Relaxed structures from a DFT study of the intrinsic stacking fault on (111) in a random zinc-blende GaAs0.25Sb0.75 alloy

They can include metastable forms and reference structures, such as a clean host or a free molecule. Learned potentials proposed many of the starting structures, and made any amorphous part.

The alloy (18 As, 72 Ga and 54 Sb atoms), relaxed in r2SCAN:
144
Lattice="12.7658 -7.3704 0 0 14.7407 0 0 -2.4568 20.8807" pbc="T T T"
Ga 4.339 -2.399 0.316
Ga 8.377 -2.397 0.315
Ga 6.378 1.118 0.313
Ga 10.642 -6.146 0.42
Ga 2.294 1.146 0.391
Ga 0 4.901 0.41
Ga 4.308 4.95 0.427
Ga 2.11 8.615 0.404
Ga 6.385 8.76 0.406
Ga 10.5 1.173 0.537
Ga 8.512 4.935 0.623
Ga 12.747 4.865 0.602
Sb 4.209 -2.439 2.972
Sb 8.487 -2.414 2.968
Sb 12.734 -2.415 3.038
Sb 2.135 1.187 3.027
Sb 6.431 1.247 2.96
As 10.615 1.306 3.037
Sb 2.071 8.637 3.034
Sb 6.41 8.561 3.05
Sb 10.629 -6.219 3.051
Sb 4.331 4.935 3.062
As 8.587 4.895 3.122
As 12.682 4.867 3.103
Ga 10.595 -1.051 3.836
Ga 8.591 2.512 3.838
Ga 8.528 -4.893 3.901
Ga 12.747 -4.921 3.901
Ga 1.97 -1.32 3.876
Ga 6.349 -1.206 3.894
Ga 4.285 2.443 3.899
Ga 12.655 2.508 3.912
Ga 2.148 6.155 3.889
Ga 4.256 9.827 3.885
Ga 10.643 6.032 3.99
Ga 6.552 6.054 4.02
As 12.722 2.502 6.427
Sb 8.518 -4.991 6.526
Sb 12.733 -4.978 6.546
Sb 2.043 -1.276 6.522
Sb 6.377 -1.221 6.513
Sb 10.635 -1.161 6.478
Sb 4.289 2.497 6.529
Sb 8.547 2.527 6.5
As 6.481 6.098 6.541
As 10.623 6.088 6.518
Sb 2.155 6.176 6.501
Sb 4.241 9.794 6.513
Ga 10.752 3.741 7.312
Ga 4.422 7.283 7.304
Ga 0.012 7.541 7.287
Ga 2.002 10.956 7.332
Ga 6.392 -3.7 7.385
Ga 10.618 -3.651 7.376
Ga 4.218 0.002 7.381
Ga 8.496 0.054 7.413
Ga 2.1 3.689 7.377
Ga 8.543 7.217 7.403
Ga 12.619 -7.478 7.46
Ga 6.415 3.781 7.47
Sb 4.343 7.311 9.948
As 8.537 7.293 9.915
Sb 0.02 7.407 9.925
As 12.681 -7.425 9.97
Sb 6.428 -3.723 10.008
Sb 10.616 -3.731 10.011
Sb 4.236 0.042 10.008
Sb 2.151 3.654 9.998
As 6.407 3.716 9.983
Sb 10.634 3.755 9.961
Sb 2.074 11.06 9.988
Sb 8.483 0.043 10.055
Ga 10.602 -6.3 10.759
Ga 4.267 -2.469 10.823
Ga 1.953 1.141 10.775
Ga 0.004 4.928 10.83
Ga 8.412 4.957 10.765
Ga 6.535 8.499 10.796
Ga 10.668 1.273 10.857
Ga 6.368 1.389 10.948
Ga 4.379 4.833 10.852
Ga 12.74 5.019 10.942
Ga 2.182 8.571 10.88
Ga 8.507 -2.444 10.995
Sb 10.614 -6.169 13.43
Sb 2.112 1.179 13.427
Sb 8.505 4.879 13.435
As 0.007 12.31 13.448
Sb 4.287 -2.421 13.463
As 8.468 -2.407 13.487
Sb 12.706 -2.417 13.479
Sb 10.63 1.234 13.496
As 6.405 1.251 13.48
Sb 4.3 4.883 13.519
Sb 2.131 8.616 13.542
Sb 6.416 8.615 13.463
Ga 12.757 -7.481 14.325
Ga 6.479 -3.626 14.343
Ga 10.493 -3.624 14.286
Ga 8.416 -0.029 14.279
Ga 4.369 0.081 14.281
Ga 2.082 3.665 14.305
Ga 10.747 3.754 14.27
Ga 2.055 11.161 14.303
Ga 6.423 3.557 14.44
Ga 8.495 7.333 14.376
Ga 12.752 0.016 14.49
Ga 4.296 7.389 14.491
Sb 10.602 -3.649 16.949
As 6.382 3.703 16.939
Sb 10.648 3.654 16.927
Sb 2.147 3.756 16.944
Sb 6.388 -3.707 17.025
Sb 0.006 -0.038 16.972
Sb 8.522 0.005 16.957
Sb 4.318 0.053 16.953
Sb 8.434 7.318 17.013
As 0.031 7.369 16.983
As 4.252 7.353 16.999
Sb 2.134 11.023 16.956
Ga 4.365 4.972 17.73
Ga 10.614 -6.155 17.817
Ga 12.75 -2.341 17.789
Ga 10.757 1.165 17.811
Ga 2.145 1.269 17.813
Ga 6.433 1.393 17.828
Ga 8.427 4.796 17.8
Ga 2.125 8.478 17.758
Ga 4.259 -2.433 17.914
Ga 12.763 4.861 17.896
Ga 6.253 8.538 17.918
Ga 8.496 -2.443 17.999
Sb 10.582 -6.118 20.435
As 4.318 -2.488 20.4
Sb 12.696 -2.432 20.437
Sb 2.174 1.204 20.443
Sb 8.475 4.907 20.447
Sb 4.291 4.969 20.382
Sb 2.138 8.631 20.415
As 6.351 8.651 20.411
As 8.472 -2.471 20.48
Sb 6.432 1.213 20.461
Sb 10.613 1.2 20.496
Sb 0.049 12.242 20.516

The alloy (18 As, 72 Ga and 54 Sb atoms), relaxed in r2SCAN:
144
Lattice="12.7658 -7.3704 0 0 14.7407 0 2.1276 1.2284 20.8801" pbc="T T T"
Ga 4.332 -2.413 0.325
Ga 8.373 -2.394 0.308
Ga 6.383 1.119 0.319
Ga 12.759 -2.467 0.397
Ga 2.281 1.146 0.392
Ga 4.31 4.953 0.426
Ga 2.111 8.626 0.415
Ga 10.651 8.588 0.413
Ga 6.384 8.763 0.414
Ga 10.495 1.16 0.538
Ga 8.505 4.94 0.619
Ga 12.761 4.873 0.603
Sb 8.484 -2.416 2.962
Sb 12.731 -2.418 3.03
Sb 2.126 1.187 3.027
Sb 6.433 1.245 2.963
As 10.612 1.296 3.038
Sb 10.627 8.517 3.044
Sb 2.071 8.639 3.042
Sb 4.202 12.292 2.978
Sb 4.33 4.931 3.063
As 8.583 4.893 3.121
As 12.686 4.868 3.103
Sb 6.406 8.558 3.056
Ga 10.595 -1.058 3.836
Ga 8.593 2.511 3.84
Ga 12.738 -4.921 3.901
Ga 6.345 -1.21 3.888
Ga 4.284 2.438 3.899
Ga 12.652 2.507 3.912
Ga 2.146 6.155 3.888
Ga 4.257 9.824 3.899
Ga 8.527 9.847 3.897
Ga 1.968 13.425 3.876
Ga 10.643 6.031 3.985
Ga 6.55 6.052 4.023
As 12.724 2.507 6.43
Sb 12.725 -4.976 6.546
Sb 6.377 -1.219 6.508
Sb 10.641 -1.164 6.475
Sb 4.295 2.494 6.532
Sb 8.556 2.529 6.502
As 6.483 6.102 6.542
As 10.626 6.094 6.513
Sb 2.161 6.184 6.503
Sb 4.245 9.8 6.524
Sb 8.515 9.756 6.525
Sb 2.043 13.477 6.518
Ga 12.777 0.171 7.291
Ga 10.756 3.75 7.314
Ga 4.429 7.289 7.318
Ga 2.004 10.971 7.321
Ga 10.613 -3.651 7.386
Ga 4.22 -0.004 7.389
Ga 8.5 0.048 7.401
Ga 2.097 3.688 7.355
Ga 8.546 7.222 7.395
Ga 6.392 11.049 7.396
Ga 6.424 3.784 7.469
Ga 12.617 7.264 7.468
Sb 12.776 0.034 9.929
As 8.542 7.298 9.906
Sb 10.603 -3.737 10.023
Sb 4.232 0.022 10.019
Sb 8.48 0.027 10.04
Sb 2.142 3.643 9.969
As 6.419 3.717 9.981
Sb 10.636 3.766 9.963
Sb 4.355 7.319 9.964
As 12.678 7.305 9.982
Sb 6.425 11.022 10.024
Sb 2.077 11.078 9.973
Ga 12.767 -2.459 10.819
Ga 1.951 1.137 10.768
Ga 10.646 1.282 10.836
Ga 4.367 4.818 10.811
Ga 8.421 4.975 10.776
Ga 10.599 8.433 10.77
Ga 6.561 8.508 10.813
Ga 2.175 8.596 10.845
Ga 6.371 1.378 10.918
Ga 4.263 12.256 10.874
Ga 8.498 -2.446 11.03
Ga 12.749 5.007 10.966
Sb 2.109 1.175 13.418
As 6.413 1.23 13.437
Sb 10.609 8.559 13.445
As 8.463 -2.408 13.533
Sb 12.708 -2.443 13.463
Sb 10.601 1.25 13.47
Sb 4.298 4.851 13.461
Sb 8.524 4.903 13.453
As 12.787 4.922 13.485
Sb 2.121 8.645 13.492
Sb 6.459 8.627 13.486
Sb 4.279 12.307 13.531
Ga 10.496 -3.638 14.298
Ga 8.413 -0.019 14.309
Ga 4.374 0.097 14.265
Ga 6.435 3.535 14.344
Ga 2.09 3.654 14.312
Ga 10.752 3.749 14.303
Ga 12.76 7.253 14.322
Ga 4.286 7.374 14.315
Ga 12.737 0.021 14.357
Ga 2.051 11.145 14.429
Ga 6.479 11.118 14.445
Ga 8.513 7.335 14.483
Sb 4.303 -0.023 16.928
As 2.142 11.077 16.947
Sb 10.536 -3.722 16.962
Sb 8.476 -0.027 17.007
Sb 12.757 0.037 16.994
Sb 2.134 3.666 16.959
Sb 6.44 3.693 16.997
Sb 10.693 3.719 16.971
Sb 12.749 7.306 16.964
Sb 4.29 7.446 16.953
As 8.496 7.406 16.968
As 6.387 11.049 16.968
Ga 6.489 8.68 17.743
Ga 4.254 12.171 17.721
Ga 12.728 -2.48 17.81
Ga 2.134 1.174 17.834
Ga 4.276 4.955 17.819
Ga 8.565 5.075 17.809
Ga 10.543 8.503 17.799
Ga 2.131 8.74 17.789
Ga 8.372 -2.514 17.921
Ga 12.901 4.845 17.881
Ga 6.385 1.234 17.981
Ga 10.613 1.246 17.956
As 8.475 -2.404 20.413
Sb 12.701 -2.44 20.429
As 6.445 1.19 20.445
Sb 14.832 1.265 20.437
Sb 4.301 4.893 20.446
Sb 8.558 4.898 20.449
Sb 10.601 8.604 20.446
Sb 6.416 8.665 20.392
Sb 4.264 12.316 20.39
Sb 2.179 1.183 20.473
As 10.592 1.214 20.452
Sb 12.75 4.882 20.54

The alloy (18 As, 72 Ga and 54 Sb atoms), relaxed in r2SCAN:
144
Lattice="12.7658 -7.3704 0 0 14.7407 0 -2.1276 1.2284 20.8807" pbc="T T T"
Ga 4.345 -2.407 0.319
Ga 8.372 -2.404 0.32
Ga 6.383 1.12 0.311
Ga 10.648 -6.146 0.417
Ga 2.29 1.145 0.389
Ga -0.006 4.908 0.409
Ga 4.308 4.953 0.414
Ga 2.105 8.607 0.416
Ga 6.382 8.77 0.407
Ga 10.503 1.165 0.55
Ga 8.511 4.938 0.608
Ga -0.015 12.246 0.606
Sb 8.488 -2.42 2.973
Sb 2.136 1.184 3.024
Sb 6.437 1.246 2.958
As 10.617 1.3 3.046
Sb -0.031 4.952 3.038
Sb 10.63 8.52 3.049
Sb 2.071 8.629 3.043
Sb 4.215 12.295 2.974
Sb 4.332 4.932 3.053
As 8.589 4.894 3.113
Sb 6.408 8.562 3.051
As -0.081 12.239 3.104
Ga 10.597 -1.055 3.841
Ga 8.594 2.515 3.84
Ga 8.527 -4.897 3.905
Ga 6.351 -1.207 3.894
Ga -0.02 2.445 3.902
Ga 4.289 2.44 3.892
Ga 2.148 6.149 3.894
Ga 4.255 9.826 3.893
Ga -0.109 9.877 3.913
Ga 1.972 13.42 3.87
Ga 10.645 6.033 3.986
Ga 6.552 6.052 4.012
As -0.044 9.875 6.428
Sb 6.376 -1.215 6.513
Sb 10.638 -1.157 6.481
Sb -0.039 2.39 6.549
Sb 4.291 2.498 6.524
Sb 8.549 2.535 6.503
As 6.478 6.102 6.534
As 10.622 6.095 6.514
Sb 2.149 6.179 6.506
Sb 4.236 9.802 6.521
Sb 8.508 9.753 6.531
Sb 2.04 13.471 6.513
Ga 10.757 3.75 7.306
Ga 4.42 7.285 7.299
Ga 0.01 7.546 7.306
Ga 1.996 10.968 7.33
Ga 10.613 -3.65 7.372
Ga 4.214 0.001 7.374
Ga 8.499 0.057 7.409
Ga 2.099 3.686 7.363
Ga 8.541 7.217 7.399
Ga 6.385 11.05 7.398
Ga 6.415 3.787 7.471
Ga -0.146 14.627 7.47
Sb 4.344 7.313 9.941
As 8.541 7.29 9.908
Sb 0.018 7.416 9.95
Sb 10.613 -3.735 10.002
Sb 4.228 0.031 10
Sb 8.487 0.041 10.049
Sb 2.154 3.644 9.979
As 6.41 3.719 9.984
Sb 10.649 3.766 9.954
Sb 6.42 11.023 10.025
Sb 2.065 11.076 9.987
As -0.078 14.667 9.989
Ga 10.61 8.436 10.745
Ga 1.955 1.139 10.779
Ga 4.37 4.832 10.838
Ga 0.009 4.914 10.808
Ga 8.43 4.953 10.76
Ga 6.54 8.494 10.786
Ga 4.249 12.272 10.849
Ga 10.652 1.298 10.86
Ga 6.358 1.377 10.914
Ga 2.195 8.597 10.872
Ga 8.51 -2.444 11.003
Ga -0.026 12.374 11.006
Sb 2.119 1.177 13.433
As 6.387 1.227 13.433
Sb -0.041 4.922 13.45
Sb 8.528 4.866 13.432
Sb 6.425 8.603 13.448
Sb 10.628 8.562 13.41
Sb 4.256 -2.418 13.498
As 8.476 -2.411 13.497
Sb 10.604 1.266 13.499
Sb 4.297 4.869 13.5
Sb 2.147 8.644 13.529
As 0.008 12.29 13.542
Ga 6.461 -3.631 14.303
Ga 10.513 -3.643 14.274
Ga 8.392 -0.016 14.263
Ga 4.365 0.088 14.315
Ga 6.431 3.527 14.347
Ga 2.097 3.652 14.338
Ga -0.016 7.383 14.339
Ga 0.002 14.641 14.338
Ga 10.733 3.756 14.415
Ga 8.514 7.322 14.35
Ga 4.293 7.374 14.45
Ga 2.061 11.152 14.459
Sb 10.624 -3.7 16.935
Sb 8.475 0.034 16.935
As 10.69 3.703 16.939
As 4.248 7.418 16.947
Sb 4.266 0.002 17.006
Sb 2.165 3.717 16.99
Sb 6.431 3.674 16.999
Sb 8.499 7.31 16.981
Sb 0.025 7.447 16.967
Sb 6.319 11.022 16.962
As 2.096 11.063 16.979
Sb 0.021 14.679 16.982
Ga 2.232 8.686 17.733
Ga 8.48 -2.461 17.826
Ga 10.62 1.363 17.764
Ga 8.657 4.831 17.846
Ga -0.003 4.954 17.821
Ga 4.307 5.081 17.794
Ga 6.292 8.508 17.803
Ga -0.01 12.156 17.798
Ga 2.134 1.238 17.94
Ga 10.636 8.556 17.852
Ga 4.125 12.237 17.876
Ga 6.377 1.231 18.016
As 4.224 -2.404 20.385
Sb 8.451 -2.431 20.441
As 2.192 1.191 20.417
Sb 10.563 1.26 20.421
Sb 0.036 4.892 20.447
Sb 4.304 4.9 20.438
Sb 6.344 8.607 20.449
Sb 2.162 8.666 20.384
Sb 0.009 12.309 20.442
As 6.348 1.206 20.492
Sb 8.496 4.877 20.518
Sb -2.077 15.933 20.486

The alloy (18 As, 72 Ga and 54 Sb atoms), relaxed in r2SCAN:
144
Lattice="12.7658 -7.3704 0 0 14.7407 0 2.1276 1.2284 20.8808" pbc="T T T"
Ga 4.347 -2.408 0.348
Ga 8.411 -2.371 0.325
Ga 6.404 1.115 0.31
Ga 12.781 -2.464 0.391
Ga 2.297 1.145 0.379
Ga 2.094 8.62 0.435
Ga 10.669 8.598 0.436
Ga 6.375 8.758 0.387
Ga 10.502 1.162 0.55
Ga 4.301 4.945 0.463
Ga 8.486 4.94 0.617
Ga 12.752 4.87 0.59
Sb 8.503 -2.404 2.975
Sb 12.746 -2.416 3.026
Sb 2.134 1.187 3.016
Sb 6.444 1.238 2.959
As 10.62 1.3 3.045
Sb 6.4 8.554 3.038
Sb 4.214 12.296 2.995
Sb 4.329 4.928 3.09
As 8.575 4.896 3.121
As 12.68 4.868 3.096
Sb 10.64 8.524 3.061
Sb 2.066 8.638 3.059
Ga 10.613 -1.052 3.845
Ga 8.595 2.512 3.838
Ga 12.755 -4.917 3.907
Ga 6.358 -1.21 3.904
Ga 4.29 2.427 3.899
Ga 12.65 2.511 3.921
Ga 2.145 6.155 3.908
Ga 4.259 9.823 3.901
Ga 8.522 9.846 3.884
Ga 1.966 13.424 3.868
Ga 10.639 6.031 3.986
Ga 6.548 6.056 4.031
As 12.715 2.507 6.437
Sb 6.382 -1.223 6.524
Sb 10.647 -1.158 6.481
Sb 4.29 2.486 6.531
Sb 8.549 2.53 6.499
As 6.475 6.103 6.549
As 10.617 6.092 6.517
Sb 2.151 6.18 6.521
Sb 4.243 9.798 6.528
Sb 8.51 9.751 6.515
Sb 2.04 13.472 6.511
Sb 12.735 -4.979 6.55
Ga 12.776 0.178 7.314
Ga 10.747 3.749 7.317
Ga 4.419 7.288 7.321
Ga 1.999 10.968 7.32
Ga 10.615 -3.652 7.36
Ga 4.218 -0.009 7.389
Ga 8.507 0.055 7.41
Ga 2.104 3.685 7.378
Ga 8.539 7.223 7.406
Ga 6.395 11.042 7.406
Ga 6.416 3.781 7.464
Ga 12.618 7.259 7.464
As 8.536 7.304 9.92
Sb 10.621 -3.729 9.99
Sb 4.238 0.02 10.018
Sb 12.782 0.047 9.956
Sb 2.159 3.644 9.997
As 6.411 3.713 9.973
Sb 10.623 3.768 9.966
Sb 4.341 7.322 9.965
As 12.684 7.302 9.979
Sb 6.44 11.022 10.035
Sb 2.071 11.081 9.971
Sb 8.498 0.045 10.051
Ga 10.612 8.45 10.742
Ga 12.774 -2.457 10.815
Ga 1.958 1.129 10.774
Ga 4.384 4.831 10.833
Ga 8.399 4.971 10.77
Ga 6.535 8.502 10.819
Ga 10.657 1.298 10.873
Ga 6.372 1.375 10.914
Ga 2.18 8.612 10.871
Ga 4.264 12.25 10.851
Ga 8.533 -2.435 10.996
Ga 12.732 5.001 10.958
Sb 12.716 -2.444 13.445
Sb 2.122 1.168 13.41
As 6.399 1.221 13.418
Sb 8.492 4.895 13.429
Sb 10.618 8.579 13.39
As 8.498 -2.404 13.473
Sb 10.602 1.259 13.503
Sb 4.32 4.869 13.476
As 12.746 4.903 13.46
Sb 2.113 8.649 13.512
Sb 6.421 8.612 13.482
Sb 4.259 12.297 13.484
Ga 6.467 -1.151 14.245
Ga 12.771 -4.932 14.282
Ga 10.525 -1.25 14.327
Ga 4.361 2.333 14.284
Ga 8.379 2.408 14.311
Ga 2.128 6.129 14.305
Ga 10.713 6.075 14.265
Ga 8.526 9.977 14.296
Ga 2.003 13.432 14.29
Ga 12.722 2.575 14.429
Ga 4.276 9.838 14.444
Ga 6.423 6.161 14.472
Sb 12.77 -4.935 16.93
Sb 6.398 -1.244 16.937
Sb 4.302 2.444 16.949
Sb 10.628 6.092 16.913
Sb 2.175 6.208 16.938
As 4.229 9.795 16.943
Sb 2.087 13.411 16.934
Sb 10.637 -1.184 16.991
Sb 8.501 2.485 16.985
As 12.776 2.496 16.963
As 6.368 6.192 16.958
Sb 8.47 9.842 16.955
Ga 6.258 8.563 17.735
Ga 2.103 8.74 17.737
Ga 12.806 -2.45 17.8
Ga 2.146 1.166 17.821
Ga 4.369 4.98 17.763
Ga 8.394 5.015 17.787
Ga 10.623 8.561 17.815
Ga 4.259 12.148 17.753
Ga 10.755 1.33 17.893
Ga 12.723 4.796 17.874
Ga 8.517 -2.445 17.968
Ga 6.404 1.196 17.961
Sb 12.724 -2.435 20.433
As 6.462 1.181 20.442
As 10.63 1.231 20.425
Sb 14.824 1.266 20.414
Sb 4.322 4.892 20.418
Sb 8.531 4.893 20.446
Sb 6.376 8.642 20.397
Sb 4.277 12.315 20.423
As 8.51 -2.382 20.456
Sb 2.186 1.185 20.474
Sb 12.718 4.878 20.544
Sb 10.622 8.614 20.465

The alloy (18 As, 72 Ga and 54 Sb atoms), relaxed in r2SCAN:
144
Lattice="12.7658 -7.3704 0 0 14.7407 0 -2.1276 1.2284 20.8808" pbc="T T T"
Ga 4.362 -2.419 0.316
Ga 8.391 -2.408 0.344
Ga 6.39 1.106 0.33
Ga 2.293 1.135 0.38
Ga 0.007 4.904 0.419
Ga 4.316 4.957 0.405
Ga 10.648 8.59 0.421
Ga 6.385 8.761 0.396
Ga 10.507 1.171 0.512
Ga 2.1 8.614 0.462
Ga 8.489 4.95 0.644
Ga -0.037 12.25 0.605
Sb 8.494 -2.418 2.989
Sb 2.133 1.181 3.015
Sb 6.438 1.237 2.972
As 10.622 1.307 3.02
Sb -0.026 4.952 3.046
Sb 6.406 8.556 3.044
Sb 4.223 12.291 2.974
Sb 4.336 4.932 3.05
As 8.576 4.903 3.138
Sb 10.629 8.517 3.053
Sb 2.07 8.632 3.079
As -0.093 12.239 3.105
Ga 10.605 -1.045 3.836
Ga 8.598 2.512 3.833
Ga 8.525 -4.901 3.902
Ga 6.354 -1.214 3.911
Ga -0.017 2.443 3.901
Ga 4.287 2.437 3.889
Ga 2.155 6.143 3.906
Ga 4.265 9.825 3.903
Ga -0.117 9.88 3.922
Ga 1.973 13.416 3.859
Ga 10.64 6.035 4
Ga 6.544 6.056 4.031
As -0.047 9.875 6.437
Sb 6.383 -1.225 6.529
Sb 10.647 -1.153 6.477
Sb -0.03 2.388 6.548
Sb 4.294 2.488 6.521
Sb 8.556 2.529 6.497
As 6.478 6.103 6.549
As 10.622 6.094 6.526
Sb 2.158 6.172 6.519
Sb 8.514 9.749 6.528
Sb 4.247 9.797 6.529
Sb 2.045 13.468 6.504
Ga 10.752 3.749 7.322
Ga 4.421 7.285 7.319
Ga 0.015 7.545 7.313
Ga 2 10.966 7.32
Ga 10.618 -3.648 7.36
Ga 4.217 -0.007 7.383
Ga 8.506 0.056 7.412
Ga 2.107 3.678 7.375
Ga 8.54 7.222 7.411
Ga 6.395 11.041 7.413
Ga 6.418 3.78 7.457
Ga -0.141 14.628 7.464
As 8.532 7.307 9.923
Sb 10.615 -3.726 9.991
Sb 4.229 0.02 10.013
Sb 2.158 3.637 9.993
As 6.406 3.711 9.966
Sb 10.624 3.773 9.97
Sb 4.335 7.316 9.961
Sb 0.014 7.416 9.958
Sb 6.43 11.02 10.04
Sb 2.062 11.079 9.972
As -0.081 14.673 9.979
Sb 8.49 0.045 10.052
Ga 10.615 8.452 10.74
Ga 1.956 1.128 10.783
Ga 4.382 4.826 10.834
Ga 0.012 4.908 10.807
Ga 8.395 4.972 10.76
Ga 6.525 8.498 10.818
Ga 4.254 12.25 10.848
Ga 10.652 1.302 10.868
Ga 6.361 1.375 10.909
Ga 2.183 8.61 10.872
Ga 8.523 -2.435 11
Ga -0.032 12.379 10.973
Sb 2.126 1.167 13.424
As 6.384 1.223 13.413
Sb -0.034 4.917 13.433
Sb 8.489 4.898 13.414
Sb 10.632 8.577 13.389
Sb 4.253 -2.443 13.483
As 8.489 -2.408 13.476
Sb 10.6 1.265 13.494
Sb 4.323 4.865 13.481
Sb 6.414 8.607 13.479
Sb 2.13 8.652 13.514
As -0.008 12.292 13.479
Ga 6.45 -1.144 14.244
Ga 8.528 -4.784 14.275
Ga 10.539 -1.258 14.28
Ga 4.354 2.336 14.31
Ga 0.015 2.437 14.307
Ga 8.362 2.413 14.287
Ga 2.134 6.131 14.303
Ga 10.702 6.072 14.268
Ga 2.022 13.444 14.337
Ga -0.032 9.953 14.403
Ga 6.425 6.158 14.471
Ga 4.288 9.852 14.466
Sb 6.376 -1.224 16.937
Sb 10.658 -1.186 16.924
Sb 10.598 6.091 16.916
Sb 2.186 6.211 16.937
Sb 8.471 9.811 16.925
As 0.027 9.874 16.919
Sb 0.015 2.441 16.962
Sb 4.304 2.45 16.987
Sb 8.474 2.501 16.956
As 6.369 6.189 16.959
As 4.249 9.816 16.974
Sb 2.108 13.434 16.997
Ga 10.739 1.342 17.75
Ga 2.118 8.747 17.715
Ga 8.524 -2.452 17.821
Ga 0.046 4.94 17.807
Ga 4.379 4.993 17.788
Ga 8.369 5.007 17.831
Ga 6.264 8.545 17.756
Ga 10.626 8.558 17.822
Ga -0.059 12.171 17.829
Ga 2.153 1.196 17.927
Ga 4.278 12.156 17.867
Ga 6.415 1.206 17.998
As 4.262 -2.413 20.391
Sb 8.463 -2.434 20.449
As 2.204 1.179 20.42
Sb 10.594 1.253 20.421
Sb 0.05 4.888 20.447
Sb 4.317 4.881 20.449
Sb 6.347 8.603 20.429
Sb 2.133 8.681 20.384
As 6.351 1.195 20.49
Sb 8.445 4.911 20.516
Sb -0.001 12.313 20.475
Sb -2.081 15.928 20.473

The alloy (18 As, 72 Ga and 54 Sb atoms), relaxed in r2SCAN:
144
Lattice="12.7658 -7.3704 0 0 14.7407 0 0 -2.4568 20.88" pbc="T T T"
Ga 4.348 -2.407 0.332
Ga 8.383 -2.405 0.321
Ga 6.376 1.087 0.339
Ga 10.651 -6.149 0.427
Ga 2.299 1.117 0.357
Ga 0.003 4.874 0.431
Ga 4.307 4.936 0.445
Ga 2.104 8.64 0.396
Ga 6.38 8.773 0.414
Ga 10.501 1.182 0.519
Ga 8.508 4.947 0.608
Ga 12.742 4.881 0.64
Sb 4.218 -2.446 2.984
Sb 8.493 -2.419 2.974
Sb 2.137 1.174 3.001
Sb 6.431 1.227 2.98
As 10.617 1.314 3.024
Sb 2.07 8.649 3.033
Sb 10.635 -6.222 3.057
Sb 12.738 -2.429 3.053
Sb 4.329 4.924 3.077
As 8.583 4.901 3.114
As 12.679 4.87 3.128
Sb 6.406 8.565 3.056
Ga 10.601 -1.045 3.827
Ga 8.591 2.516 3.83
Ga 8.53 -4.896 3.902
Ga 12.757 -4.935 3.909
Ga 1.975 -1.318 3.875
Ga 6.356 -1.22 3.916
Ga 4.281 2.427 3.902
Ga 12.652 2.508 3.921
Ga 2.148 6.163 3.889
Ga 4.257 9.827 3.901
Ga 10.637 6.035 4
Ga 6.55 6.056 4.02
As 12.717 2.509 6.436
Sb 8.515 -4.985 6.528
Sb 2.042 -1.266 6.518
Sb 6.382 -1.224 6.532
Sb 10.647 -1.15 6.469
Sb 4.289 2.488 6.534
Sb 8.55 2.534 6.494
As 6.479 6.106 6.542
As 10.617 6.097 6.527
Sb 2.156 6.185 6.506
Sb 4.242 9.804 6.527
Sb 12.739 -4.981 6.553
Ga 10.747 3.75 7.321
Ga 4.423 7.291 7.31
Ga 0.016 7.548 7.306
Ga 1.999 10.969 7.325
Ga 6.394 -3.701 7.412
Ga 10.621 -3.645 7.358
Ga 4.218 -0.009 7.394
Ga 8.508 0.057 7.406
Ga 2.106 3.691 7.377
Ga 8.538 7.226 7.41
Ga 12.618 -7.481 7.473
Ga 6.416 3.783 7.461
As 8.532 7.305 9.922
Sb 0.025 7.413 9.948
As 12.678 -7.44 9.986
Sb 6.435 -3.726 10.04
Sb 10.622 -3.731 9.989
Sb 4.233 0.012 10.021
Sb 8.496 0.038 10.045
Sb 2.16 3.64 9.998
As 6.408 3.708 9.972
Sb 10.622 3.766 9.972
Sb 4.342 7.32 9.954
Sb 2.065 11.076 9.976
Ga 10.607 -6.289 10.752
Ga 1.954 1.124 10.777
Ga 4.385 4.835 10.832
Ga 0.011 4.913 10.808
Ga 8.394 4.975 10.766
Ga 6.53 8.498 10.825
Ga 4.26 -2.499 10.856
Ga 10.661 1.29 10.857
Ga 6.369 1.367 10.908
Ga 2.19 8.607 10.873
Ga 8.531 -2.441 10.994
Ga 12.732 5.003 10.968
Sb 10.613 -6.158 13.404
Sb 12.717 -2.438 13.434
Sb 2.119 1.164 13.413
As 6.394 1.214 13.408
Sb 8.484 4.915 13.422
Sb 4.262 -2.453 13.492
As 8.494 -2.411 13.472
Sb 10.608 1.255 13.48
Sb 4.322 4.887 13.476
As 12.756 4.914 13.471
Sb 6.417 8.613 13.492
Sb 2.135 8.653 13.517
Ga 6.465 -1.162 14.25
Ga 8.381 2.417 14.25
Ga 8.514 -4.767 14.317
Ga 2.024 -1.309 14.318
Ga 10.521 -1.257 14.31
Ga 4.357 2.348 14.254
Ga 0.006 2.449 14.277
Ga 2.121 6.134 14.311
Ga 10.711 6.072 14.276
Ga 12.733 2.574 14.393
Ga 6.42 6.175 14.502
Ga 4.292 9.841 14.493
Sb 6.404 -1.258 16.946
Sb 0.006 2.457 16.922
Sb 4.307 2.462 16.909
Sb 8.51 2.494 16.903
Sb 10.618 6.085 16.925
Sb 2.161 6.213 16.948
As 0.023 9.856 16.911
Sb 8.46 -4.894 16.984
Sb 2.115 -1.326 16.97
Sb 10.631 -1.184 16.971
As 6.362 6.209 16.998
As 4.249 9.799 17.008
Ga 2.101 8.746 17.743
Ga 10.63 -6.171 17.791
Ga 2.157 1.2 17.797
Ga 10.749 1.342 17.795
Ga 12.732 4.768 17.83
Ga 0.019 4.938 17.824
Ga 4.354 4.984 17.762
Ga 8.376 4.984 17.784
Ga 4.287 -2.593 17.859
Ga 6.424 1.215 17.857
Ga 6.272 8.566 17.867
Ga 8.532 -2.436 17.992
Sb 10.585 -6.128 20.428
As 4.335 -2.522 20.376
Sb 2.179 1.19 20.441
Sb 8.47 4.94 20.445
Sb 4.283 4.965 20.415
Sb 2.123 8.678 20.42
As 6.356 8.655 20.392
As 8.474 -2.477 20.486
Sb 12.703 -2.456 20.469
Sb 6.429 1.177 20.495
Sb 10.622 1.231 20.494
Sb 0.04 12.223 20.479
